Relaxed structures from a DFT study of interstitial H in amorphous Ga-Zn oxide (Ga:Zn = 2:1)

They can include metastable forms and reference structures, such as a clean host or a free molecule. Learned potentials proposed many of the starting structures, and made any amorphous part.

A periodic cell (Ga48HO96Zn24, charge -1), relaxed in r2SCAN:
169
Lattice="12.6909 0 0 0 12.6909 0 0 0 12.6909" pbc="T T T"
Ga 10.659 5.843 0.015
Ga 10.773 2.07 0.064
O 3.504 6.479 0.225
O 5.39 9.192 0.235
Ga 10.188 11.521 0.178
O 11.469 0.267 0.296
Ga 1.673 2.486 0.341
O 8.182 9.862 0.363
Ga 7.598 1.003 0.624
Zn 0.981 10.368 0.635
Ga 5.221 2.924 0.725
O 7.293 7.17 0.717
Ga 7.412 5.318 0.819
Ga 8.843 8.18 0.784
O 3.565 11.884 0.792
O 1.307 4.221 0.921
O 9.117 1.965 0.956
O 2.582 9.127 0.954
Ga 4.122 10.187 1.099
O 12.309 8.901 1.34
O 1.424 1.226 1.65
O 11.64 5.794 1.604
O 11.505 2.641 1.731
Ga 3.42 5.765 1.895
Ga 0.287 7.213 1.884
Zn 5.94 8.126 1.929
O 10 10.762 1.876
O 6.604 2.546 2.002
Ga 12.446 4.169 1.984
O 7.19 12.424 1.957
O 4.114 4.045 2.051
Ga 2.824 0.126 2.226
Ga 8.064 10.79 2.183
O 0.573 11.499 2.238
Ga 12.479 0.573 2.404
O 4.209 1.319 2.375
O 9.653 7.976 2.413
O 7.737 5.165 2.598
O 1.927 6.662 2.595
Ga 11.073 9.163 2.721
Zn 9.683 2.042 2.78
O 4.654 6.901 2.832
O 7.137 9.307 2.897
O 4.37 9.801 2.889
Zn 3.025 8.35 2.973
O 10.749 0.459 3.11
Zn 5.986 0.755 3.197
Ga 3.894 2.817 3.462
Ga 7.004 3.615 3.479
Zn 8.859 6.521 3.579
O 0.146 4.234 3.73
O 12.116 7.603 3.663
O 2.634 11.982 3.862
Ga 1.013 10.863 3.973
O 8.55 2.764 4.138
O 11.569 10.332 4.142
O 8.588 11.027 4.087
Ga 10.276 11.724 4.127
O 0.473 1.094 4.181
H 2.578 2.906 4.221
O 1.674 9.135 4.158
O 5.483 2.477 4.385
O 10.096 5.336 4.461
Zn 5.244 6.111 4.459
Zn 4.204 10.935 4.484
Zn 11.891 5.786 4.559
Ga 7.799 9.422 4.623
Ga 0.055 2.747 4.769
O 6.586 4.797 4.907
O 5.563 12.376 4.946
O 8.461 7.781 5.082
Ga 0.613 7.982 5.101
Ga 9.552 3.833 5.264
Zn 1.804 0.43 5.524
O 10.998 2.679 5.462
O 3.655 5.203 5.586
O 0.765 6.24 5.663
O 0.896 11.31 5.817
O 10.466 12.286 5.927
Zn 4.96 1.428 5.966
O 5.366 7.279 6.034
O 6.653 9.882 6.018
O 1.112 3.285 6.144
O 3.729 9.915 6.101
Ga 1.945 4.941 6.182
Zn 11.765 10.39 6.269
Ga 6.804 3.964 6.52
Ga 6.357 11.667 6.472
O 3.247 0.986 6.609
Ga 10.925 1.248 6.605
O 9.658 9.745 6.637
O 12.678 8.707 6.688
Ga 5.165 8.967 6.658
O 8.639 4.187 6.823
Ga 9.185 7.986 6.774
O 6.547 2.203 7.018
Ga 4.454 6.025 7.042
O 7.949 12.394 6.994
Zn 2.056 10.29 7.07
O 10.579 6.848 7.24
O 12.653 1.171 7.277
Ga 9.483 11.392 7.448
O 5.777 4.925 7.718
Ga 7.887 1.333 7.945
O 5.24 11.67 7.903
O 9.736 1.522 7.994
Ga 0.927 2.976 8.027
O 2.064 4.599 8.021
Zn 9.249 5.519 8.041
O 3.303 6.923 8.108
Ga 11.991 7.74 8.143
O 11.479 11.176 8.086
O 8.106 7.265 8.162
Zn 3.108 0.632 8.487
O 5.338 8.722 8.544
Ga 0.038 12.487 8.484
O 11.974 3.498 8.691
O 1.931 9.276 8.703
O 1.716 11.824 8.733
O 0.29 6.543 9.121
O 1.932 2.008 9.221
Ga 3.541 8.52 9.225
Ga 2.075 6.033 9.258
Ga 6.69 7.66 9.267
O 9.085 11.19 9.277
Zn 10.954 2.076 9.5
Ga 6.062 4.511 9.517
O 7.326 0.889 9.635
O 11.087 8.513 9.624
O 7.709 3.796 9.694
Zn 11.795 5.097 9.676
Ga 5.037 11.355 9.661
Zn 10.815 10.469 9.812
O 9.835 5.597 9.895
O 11.831 0.372 9.999
O 4.27 0.315 10.146
O 4.848 3.312 10.062
O 5.86 6.242 10.155
Zn 9.467 7.599 10.249
Ga 1.886 10.556 10.191
O 3.763 10.185 10.332
Zn 2.973 3.124 10.369
Ga 8.038 12.101 10.441
Zn 5.765 1.676 10.471
O 3.012 7.364 10.564
O 7.653 8.412 10.645
O 2.044 4.817 10.729
O 6.499 11.07 10.789
Ga 9.032 4.151 10.851
O 10.11 2.679 11.13
O 1.101 9.396 11.486
Ga 0.081 0.39 11.556
O 1.55 12.004 11.588
O 11.857 4.963 11.65
O 11.109 10.492 11.699
Zn 4.873 6.029 11.76
Zn 11.932 8.69 11.805
Ga 6.816 9.57 11.837
Zn 3.358 0.263 11.857
O 0.225 2.184 11.945
Ga 0.935 5.251 12.077
O 8.694 12.448 12.137
O 10.178 7.579 12.243
Ga 2.345 7.941 12.192
O 3.351 2.281 12.316
O 6.097 1.561 12.382
O 9.015 4.942 12.561
O 0.769 6.997 12.64
O 5.944 4.571 12.679

A periodic cell (Ga48HO96Zn24, charge -1), relaxed in HSE06:
169
Lattice="12.6909 0 0 0 12.6909 0 0 0 12.6909" pbc="T T T"
O 6.038 4.64 0.014
Ga 10.69 5.86 0.015
Ga 10.791 2.066 0.053
O 3.531 6.476 0.208
O 5.409 9.211 0.237
Ga 10.146 11.497 0.175
O 11.413 0.225 0.313
Ga 1.556 2.424 0.3
O 8.201 9.883 0.359
Ga 7.627 0.967 0.597
Zn 1 10.378 0.614
O 7.334 7.218 0.745
Ga 5.407 3.034 0.792
Ga 8.879 8.219 0.805
O 3.531 11.867 0.777
O 9.125 1.939 0.942
O 1.275 4.167 0.892
Ga 7.491 5.386 0.853
O 2.587 9.121 0.93
Ga 4.117 10.184 1.083
O 12.325 8.899 1.333
O 1.391 1.189 1.645
O 11.662 5.798 1.604
O 11.474 2.661 1.732
Ga 3.464 5.772 1.875
Ga 0.311 7.212 1.877
Zn 5.949 8.162 1.945
O 9.993 10.756 1.879
O 7.196 12.429 1.949
O 4.163 4.038 1.994
Ga 12.442 4.162 1.98
O 6.669 2.57 2.076
Ga 2.834 0.136 2.209
Ga 8.072 10.806 2.203
O 0.554 11.464 2.263
Ga 12.485 0.526 2.443
O 4.222 1.304 2.384
O 9.683 7.997 2.426
O 7.779 5.198 2.628
O 1.958 6.645 2.572
Ga 11.104 9.174 2.722
Zn 9.698 2.052 2.762
O 4.681 6.89 2.829
O 7.157 9.328 2.91
O 4.379 9.786 2.865
Zn 3.03 8.34 2.963
O 10.758 0.459 3.132
Zn 6.003 0.772 3.208
Ga 3.918 2.82 3.427
Ga 7.059 3.652 3.521
Zn 8.906 6.547 3.608
O 12.152 7.606 3.65
O 0.145 4.213 3.721
O 2.646 11.971 3.836
Ga 1.047 10.847 3.974
H 2.575 2.987 4.135
O 8.59 11.047 4.097
Ga 10.279 11.727 4.146
O 0.489 1.092 4.187
O 8.595 2.789 4.151
O 1.692 9.121 4.167
O 11.556 10.328 4.155
O 5.473 2.489 4.392
O 10.123 5.355 4.503
Zn 11.925 5.782 4.527
Zn 5.233 6.118 4.482
Zn 4.223 10.934 4.465
Ga 7.816 9.442 4.635
Ga 0.06 2.739 4.774
O 6.586 4.801 4.927
O 5.576 12.374 4.948
O 8.461 7.8 5.091
Ga 0.621 7.977 5.106
Ga 9.583 3.848 5.29
Zn 1.815 0.418 5.515
O 11.016 2.688 5.486
O 3.66 5.209 5.598
O 0.788 6.237 5.644
O 0.912 11.296 5.808
O 10.45 12.3 5.936
Zn 4.96 1.434 5.961
O 6.654 9.884 6.015
O 1.131 3.274 6.133
O 5.363 7.278 6.056
O 3.752 9.912 6.083
Ga 1.95 4.936 6.176
Zn 11.77 10.384 6.269
Ga 6.811 3.965 6.534
Ga 6.352 11.662 6.477
O 3.258 0.956 6.605
Ga 10.911 1.257 6.619
O 9.638 9.752 6.638
O 12.658 8.69 6.679
Ga 5.176 8.969 6.666
O 8.639 4.198 6.827
Ga 9.173 7.995 6.784
O 6.549 2.207 7.019
O 7.935 12.396 7.005
Ga 4.454 6.02 7.055
Zn 2.09 10.293 7.052
O 12.634 1.166 7.279
O 10.555 6.859 7.26
Ga 9.475 11.398 7.436
O 5.759 4.901 7.725
O 5.243 11.628 7.907
Ga 7.871 1.33 7.955
O 9.714 1.531 7.996
Ga 0.912 2.983 8.012
O 2.036 4.61 8.008
Zn 9.224 5.534 8.059
O 3.304 6.909 8.118
Ga 11.972 7.739 8.141
O 11.471 11.175 8.071
O 8.082 7.272 8.152
Zn 3.088 0.626 8.484
O 5.331 8.714 8.549
Ga 0.024 12.485 8.48
O 11.967 3.495 8.69
O 1.949 9.274 8.673
O 1.692 11.817 8.757
O 0.278 6.549 9.108
O 1.924 2.014 9.18
Ga 3.538 8.505 9.223
Ga 2.058 6.033 9.251
Ga 6.689 7.666 9.271
O 9.073 11.208 9.262
Zn 10.941 2.08 9.51
Ga 6.054 4.508 9.522
O 7.29 0.898 9.642
O 11.075 8.521 9.617
O 7.711 3.838 9.703
Zn 11.796 5.097 9.672
Ga 5.021 11.336 9.661
Zn 10.789 10.468 9.793
O 9.835 5.608 9.906
O 11.798 0.354 9.983
O 4.26 0.289 10.145
O 4.844 3.338 10.125
O 5.859 6.246 10.14
Ga 1.867 10.519 10.172
Zn 9.473 7.596 10.269
O 3.743 10.174 10.33
Zn 2.945 3.11 10.371
Ga 8.01 12.102 10.414
Zn 5.716 1.667 10.512
O 2.999 7.36 10.556
O 2.021 4.819 10.71
O 7.653 8.407 10.65
O 6.493 11.053 10.775
Ga 9.033 4.167 10.864
O 10.084 2.688 11.132
O 1.093 9.355 11.46
Ga 12.673 0.309 11.568
O 11.868 4.976 11.645
O 1.461 11.94 11.611
O 11.092 10.508 11.683
Zn 3.254 0.225 11.818
Zn 4.912 6.039 11.761
Zn 11.923 8.717 11.804
Ga 6.834 9.574 11.841
O 0.068 2.121 11.96
Ga 0.944 5.24 12.079
O 8.662 12.432 12.113
O 3.144 2.174 12.179
Ga 2.342 7.929 12.18
O 10.196 7.593 12.258
O 6.12 1.637 12.426
O 9.05 4.969 12.572
O 0.795 6.974 12.657

A periodic cell (Ga48HO96Zn24, charge -1), relaxed in r2SCAN:
169
Lattice="12.6909 0 0 0 12.6909 0 0 0 12.6909" pbc="T T T"
O 3.914 2.387 0.124
Ga 10.39 11.481 0.085
O 11.568 0.346 0.173
Ga 10.468 1.93 0.211
O 3.315 6.218 0.281
O 5.389 9.259 0.306
O 8.282 9.856 0.266
Ga 7.683 0.609 0.456
Ga 5.576 3.043 0.459
O 7.303 7.374 0.513
Ga 7.461 5.566 0.595
Ga 8.965 8.188 0.647
Zn 1.011 10.456 0.581
O 1.238 4.241 0.835
Ga 2.29 2.724 0.87
O 3.613 12.016 0.926
O 2.61 9.191 0.98
O 8.915 1.784 1.164
Ga 4.144 10.289 1.162
O 12.362 8.931 1.295
O 11.675 2.485 1.518
O 11.572 5.748 1.521
O 7.068 12.093 1.706
Ga 0.214 7.202 1.845
O 10.091 10.793 1.777
O 1.635 1.371 1.932
Ga 12.381 4.108 1.856
Zn 5.901 8.124 1.911
Ga 3.247 5.715 2.024
Ga 8.16 10.623 2.091
O 0.489 11.581 2.217
O 6.104 3.213 2.269
O 7.997 5.541 2.346
O 9.706 8.104 2.31
Ga 12.484 0.682 2.393
Ga 2.978 0.196 2.452
O 3.322 3.913 2.46
O 1.827 6.744 2.645
Ga 11.129 9.27 2.642
O 4.611 6.867 2.762
Zn 2.961 8.418 2.93
O 7.138 9.24 2.89
O 4.36 9.83 2.947
O 4.497 1.108 2.961
O 10.687 0.466 3.107
Zn 9.043 1.472 3.086
Ga 7.314 4.163 3.294
Zn 6.26 0.266 3.389
Ga 4.571 2.907 3.358
O 0.001 4.174 3.625
Zn 9.051 6.738 3.561
O 12.047 7.609 3.611
H 7.734 0.788 3.884
O 8.585 3.084 3.996
Ga 0.922 10.89 3.964
O 8.656 10.94 3.996
O 2.551 11.936 3.955
O 1.621 9.167 4.144
O 11.593 10.346 4.132
O 0.326 1.038 4.228
Ga 10.311 11.728 4.165
Zn 11.865 5.767 4.466
Zn 5.178 6.252 4.471
O 10.052 5.467 4.591
Ga 7.739 9.447 4.626
Zn 4.092 10.888 4.597
Ga 12.604 2.722 4.704
O 6.616 4.994 4.768
Ga 0.578 7.962 5.03
O 5.108 2.893 5.078
O 8.477 7.85 5.087
O 5.519 12.244 5.107
Ga 9.515 3.92 5.321
O 10.927 2.719 5.547
O 3.564 5.413 5.49
Zn 1.624 0.394 5.616
O 0.702 6.207 5.594
O 1.159 3.188 5.944
O 0.84 11.238 5.871
Zn 4.815 1.268 6.039
Ga 1.904 4.886 5.978
O 10.44 12.3 5.951
O 5.386 7.252 6.136
O 6.681 9.86 6.107
Ga 6.489 3.744 6.215
O 3.705 9.838 6.182
Zn 11.786 10.365 6.358
Ga 6.353 11.631 6.643
O 3.138 0.739 6.662
Ga 10.898 1.255 6.654
O -0.001 8.646 6.667
Ga 5.172 8.945 6.726
O 9.783 9.723 6.689
O 8.404 4.096 6.76
Ga 9.211 7.981 6.767
Ga 4.393 5.978 7.048
O 6.495 2.053 7.065
Zn 2.024 10.221 7.119
O 7.97 12.352 7.068
O 12.666 1.13 7.228
O 10.537 6.762 7.214
Ga 9.508 11.372 7.473
O 5.609 4.708 7.586
O 2.035 4.5 7.809
Ga 0.926 2.882 7.858
Zn 9.072 5.441 7.929
Ga 7.882 1.342 7.99
O 9.745 1.49 8.081
Ga 11.966 7.646 8.062
O 5.214 11.674 8.051
O 8.122 7.258 8.162
O 11.491 11.27 8.159
O 3.348 6.808 8.289
Zn 3.136 0.513 8.548
O 12.003 3.432 8.621
O 5.341 8.701 8.59
Ga 0.087 12.547 8.567
O 1.988 9.184 8.749
O 1.7 11.752 8.819
O 0.27 6.459 9.05
O 1.936 1.959 9.062
Ga 1.988 5.834 9.053
Ga 6.664 7.577 9.255
Ga 3.591 8.483 9.333
O 9.095 11.02 9.272
Ga 5.958 4.372 9.386
O 11.086 8.418 9.539
Zn 10.958 2.101 9.562
Zn 11.723 5.04 9.569
O 7.32 0.776 9.653
O 7.591 3.603 9.685
O 9.761 5.457 9.778
Zn 10.862 10.348 9.77
Ga 5.024 11.374 9.82
O 5.881 6.102 10.045
O 12.05 0.58 10.099
Zn 9.435 7.536 10.108
O 4.75 3.257 10.168
Ga 1.892 10.481 10.242
O 4.232 0.335 10.305
Zn 2.812 2.969 10.42
O 3.761 10.196 10.4
Ga 8.059 11.972 10.379
Zn 5.78 1.643 10.455
O 2.126 4.843 10.628
O 7.638 8.369 10.6
Ga 8.941 4.054 10.773
O 3.442 7.48 10.847
O 6.52 11.041 10.893
O 10.076 2.632 11.227
O 1.164 9.239 11.445
O 11.935 4.903 11.534
Ga 0.357 0.554 11.623
Zn 4.643 6.032 11.59
O 11.229 10.397 11.632
O 1.503 11.801 11.726
Zn 12.029 8.581 11.773
O 1.628 1.877 11.892
Ga 6.82 9.458 11.87
Zn 3.215 0.389 11.991
Ga 1.018 5.266 11.999
O 8.897 12.4 12.005
O 10.235 7.508 12.119
O 6.494 1.682 12.313
Ga 2.393 7.932 12.282
O 9.013 4.927 12.438
O 5.986 4.758 12.593
Ga 10.697 5.761 12.56
O 0.742 6.986 12.611

A periodic cell (Ga48HO96Zn24, charge -1), relaxed in HSE06:
169
Lattice="12.6909 0 0 0 12.6909 0 0 0 12.6909" pbc="T T T"
O 11.561 0.341 0.141
O 3.92 2.394 0.134
Ga 10.385 11.485 0.07
Ga 10.48 1.924 0.203
O 3.307 6.21 0.28
O 5.401 9.273 0.311
O 8.278 9.853 0.268
Ga 7.69 0.613 0.453
Ga 5.578 3.048 0.468
O 7.311 7.368 0.527
Ga 7.471 5.564 0.605
Zn 1.041 10.471 0.589
Ga 8.962 8.19 0.652
O 1.238 4.221 0.825
Ga 2.291 2.711 0.861
O 3.607 12.009 0.933
O 2.62 9.194 0.98
O 8.931 1.774 1.153
Ga 4.152 10.289 1.167
O 12.368 8.931 1.297
O 11.69 2.47 1.508
O 11.591 5.736 1.517
O 7.085 12.104 1.705
Ga 0.221 7.201 1.848
O 10.091 10.793 1.759
O 1.643 1.368 1.935
Ga 12.389 4.093 1.851
Zn 5.908 8.131 1.914
Ga 3.254 5.72 2.023
Ga 8.165 10.629 2.086
O 0.498 11.587 2.227
O 6.102 3.212 2.275
O 9.71 8.109 2.309
Ga 12.5 0.683 2.415
O 7.993 5.534 2.354
Ga 2.985 0.197 2.455
O 3.331 3.926 2.468
O 1.832 6.745 2.638
Ga 11.127 9.278 2.631
O 4.611 6.87 2.769
Zn 2.964 8.419 2.933
O 7.144 9.253 2.887
O 4.363 9.832 2.946
O 4.498 1.11 2.965
O 10.703 0.461 3.112
Zn 9.064 1.482 3.076
Ga 7.311 4.159 3.299
Zn 6.268 0.272 3.39
Ga 4.569 2.908 3.36
O 12.678 4.156 3.618
Zn 9.055 6.736 3.565
O 12.053 7.609 3.599
H 7.752 0.79 3.89
O 8.589 3.088 3.99
Ga 0.928 10.883 3.967
O 8.671 10.935 3.986
O 2.553 11.933 3.953
O 1.618 9.161 4.148
O 11.596 10.345 4.12
O 0.34 1.052 4.232
Ga 10.318 11.727 4.167
Zn 11.867 5.763 4.439
Zn 5.157 6.239 4.485
O 10.056 5.459 4.588
Ga 7.748 9.451 4.617
Zn 4.099 10.89 4.597
Ga 12.596 2.724 4.717
O 6.6 4.98 4.766
Ga 0.568 7.96 5.025
O 5.1 2.892 5.078
O 8.473 7.856 5.084
O 5.526 12.246 5.108
Ga 9.511 3.92 5.319
O 10.918 2.711 5.547
O 3.554 5.408 5.517
Zn 1.631 0.385 5.615
O 0.702 6.205 5.573
O 0.844 11.229 5.869
O 10.44 12.298 5.949
Zn 4.814 1.267 6.039
O 1.143 3.197 5.954
Ga 1.892 4.89 5.985
O 5.362 7.248 6.144
O 6.677 9.856 6.087
Ga 6.481 3.744 6.219
O 3.72 9.838 6.179
Zn 11.787 10.36 6.36
Ga 6.359 11.621 6.635
O 3.139 0.736 6.67
Ga 10.891 1.25 6.655
O 12.669 8.632 6.656
Ga 5.178 8.941 6.727
O 9.771 9.721 6.688
O 8.398 4.102 6.75
Ga 9.193 7.984 6.767
O 6.502 2.052 7.058
Ga 4.386 5.975 7.067
Zn 2.046 10.225 7.118
O 7.971 12.345 7.058
O 12.653 1.13 7.235
O 10.51 6.758 7.201
Ga 9.506 11.368 7.468
O 5.605 4.705 7.593
O 2.009 4.508 7.81
Ga 0.907 2.888 7.863
Zn 9.059 5.448 7.929
Ga 7.876 1.327 7.979
Ga 11.935 7.636 8.045
O 5.239 11.655 8.048
O 9.735 1.486 8.073
O 8.104 7.261 8.155
O 11.482 11.268 8.153
O 3.346 6.795 8.316
Zn 3.109 0.524 8.557
O 11.991 3.432 8.627
O 5.338 8.686 8.586
Ga 0.074 12.538 8.56
O 2.007 9.189 8.747
O 1.686 11.75 8.827
Ga 1.962 5.838 9.045
O 0.249 6.461 9.028
O 1.933 1.983 9.059
Ga 6.662 7.577 9.261
Ga 3.597 8.479 9.342
O 9.09 11.036 9.264
Ga 5.961 4.375 9.391
O 11.05 8.413 9.501
O 7.317 0.779 9.645
Zn 10.948 2.091 9.558
Zn 11.717 5.04 9.578
O 7.588 3.617 9.71
O 9.755 5.457 9.78
Zn 10.841 10.326 9.757
Ga 5.027 11.379 9.812
O 5.881 6.103 10.043
O 12.063 0.586 10.089
Zn 9.433 7.525 10.121
O 4.753 3.262 10.168
Ga 1.9 10.474 10.239
O 4.236 0.333 10.301
Zn 2.815 2.994 10.406
O 3.765 10.206 10.389
Ga 8.053 11.978 10.371
Zn 5.781 1.647 10.466
O 2.111 4.862 10.624
O 7.629 8.362 10.61
Ga 8.945 4.061 10.782
O 3.475 7.51 10.874
O 6.523 11.039 10.881
O 10.086 2.646 11.23
O 1.172 9.236 11.444
O 11.942 4.922 11.539
Ga 0.36 0.545 11.613
Zn 4.652 6.041 11.599
O 11.213 10.395 11.62
O 1.5 11.793 11.724
Zn 12.034 8.608 11.832
O 1.642 1.853 11.893
Ga 6.822 9.469 11.868
Zn 3.215 0.381 11.988
Ga 1.023 5.274 12.011
O 8.886 12.395 11.998
O 10.239 7.51 12.133
O 6.496 1.688 12.324
Ga 2.396 7.935 12.286
O 9.021 4.937 12.442
O 5.995 4.76 12.61
Ga 10.704 5.767 12.567
O 0.75 6.989 12.622
